Relaxed structures: F-43m InAs(110) on Cmcm Ta3N5(001)

3 cells of InAs(110) on 4 of Ta3N5(001), with [1-1-2] along [100]; the film is strained by +3.9% and −2.9% in the plane and −0.4% along its normal. The learned potential PET-MAD placed the film on the substrate, for up to three pairs of terminations. DFT then relaxed up to 6 Å on each side of the interface, with the rest of the substrate held and the rest of the film rigid, and the same atoms of each slab alone.

The strained slab of F-43m InAs(110) alone (33 As and 33 In atoms), relaxed in r2SCAN+rVV10:
66
Lattice="-7.7481 0 0 0 -10.2404 0 0 0 35.84" pbc="T T F"
As -4.682 -7.207 6.966
As -2.1 -3.794 6.966
As -7.265 -0.38 6.966
In -4.934 -9.687 7.706
In -2.351 -6.273 7.706
In -7.517 -2.86 7.706
In -0.668 -9.927 9.256
In -5.834 -6.513 9.256
In -3.251 -3.1 9.256
As -0.641 -7.313 9.382
As -5.807 -3.899 9.383
As -3.224 -0.486 9.383
In -4.582 -9.928 11.523
As -4.559 -7.305 11.467
In -1.999 -6.515 11.523
As -1.976 -3.891 11.467
In -7.164 -3.101 11.523
As -7.142 -0.478 11.467
In -0.688 -9.937 13.634
As -0.657 -7.323 13.634
In -5.854 -6.524 13.634
As -5.822 -3.91 13.634
In -3.271 -3.11 13.634
As -3.24 -0.496 13.634
In -4.562 -9.937 15.778
As -4.531 -7.323 15.777
In -1.98 -6.524 15.778
As -1.948 -3.91 15.777
In -7.145 -3.11 15.778
As -7.114 -0.496 15.777
In -0.688 -9.937 17.921
As -0.657 -7.323 17.92
In -5.854 -6.524 17.921
As -5.822 -3.91 17.92
In -3.271 -3.11 17.921
As -3.24 -0.496 17.92
In -4.562 -9.937 20.064
As -4.531 -7.323 20.063
In -1.98 -6.524 20.064
As -1.948 -3.91 20.063
In -7.145 -3.11 20.064
As -7.114 -0.496 20.063
In -0.688 -9.937 22.207
As -0.657 -7.323 22.206
In -5.854 -6.524 22.207
As -5.822 -3.91 22.206
In -3.271 -3.11 22.207
As -3.24 -0.496 22.206
In -4.582 -9.927 24.312
In -1.999 -6.514 24.312
In -7.164 -3.1 24.312
As -4.554 -7.306 24.37
As -1.972 -3.892 24.37
As -7.137 -0.479 24.37
As -0.639 -7.312 26.453
As -5.804 -3.898 26.453
As -3.221 -0.485 26.453
In -0.67 -9.92 26.573
In -5.835 -6.506 26.573
In -3.252 -3.093 26.573
In -4.931 -9.689 28.125
In -2.349 -6.275 28.125
In -7.514 -2.862 28.125
As -4.679 -7.206 28.864
As -2.097 -3.792 28.864
As -7.262 -0.379 28.864
